Sc4S4TeSe (C2/m)

Sc4S4TeSe was derived from Y2S2Se (Immm; itself a constructed crystal) by replacing 50% of the Se by Te in an ordered pattern, then replacing Y by Sc.

How was it computed?
Our DFT code relaxed the cell in HSE06, with our DFT code's soft PAW datasets, plane waves to 420 eV, Gaussian smearing of 0.02 eV. A copy was also relaxed with r2SCAN (our DFT code).

Computing times, on virtual CPUs of a shared AMD EPYC server
Method | k-points | One run
HSE06 (our DFT code) | 5×4×5 | 86 s on 4 CPUs
r2SCAN (our DFT code) | 5×4×5 | 87 s on 1 CPU
r2SCAN+rVV10 (VASP) | 5×4×5 | not given
MGGAC (VASP) | 5×4×5 | not given
HISS+SOC (our DFT code) | 3×3×3 | 3.6 min on 6 CPUs
One run is the wall time to compute the 10-atom cell from scratch, at fixed geometry with those k-points, plus any analysis of its bands, orbitals and charges, which differs between methods. Semilocal runs correct the energies, forces and stresses of HISS+SOC (our DFT code) for a coarse k-mesh, and a single run's time leaves them out.

Spin-orbit coupling is left out of the properties listed below, though the crystal holds Te. The formation energy's elemental references include the S8 molecule.

Where are the atoms?
The crystal is monoclinic (C2/m). Its primitive cell in JSON:
{"lattice_angstrom": [[3.84, 5.0903, 0.0], [-3.8409, 5.0909, 0.0], [-1.92, -2.5452, 6.1303]], "species": ["S", "S", "S", "S", "Te", "Se", "Sc", "Sc", "Sc", "Sc"], "fractional": [[0.0524, 0.25, 0.6048], [0.5571, 0.75, 0.6142], [0.4476, 0.25, 0.3952], [0.9429, 0.75, 0.3858], [0.75, 0.25, 0.0], [0.25, 0.75, 0.0], [0.6558, 0.5061, 0.3321], [0.1763, 0.9939, 0.3321], [0.8442, 0.9939, 0.6679], [0.3237, 0.5061, 0.6679]]}

What is known of its stability?
At 0 K, HSE06 finds no imaginary vibration at the zone centre, though PBEsol in our DFT code finds a vibration that is very soft or unstable.

What does the calculation predict?
Property | Method and value
Band gap (eV) | HSE06 gives 2.03, r2SCAN gives 1.47
Formation energy (eV/atom) | HSE06 gives −1.992, r2SCAN gives −2.034
Volume per atom (Å³) | HSE06 gives 23.97, r2SCAN gives 24.01
Harmonic-mean electron mass (m_e) | r2SCAN gives 0.754

In HSE06 the gap is indirect. PBEsol in our DFT code disagrees on the band gap, giving 0.87 eV.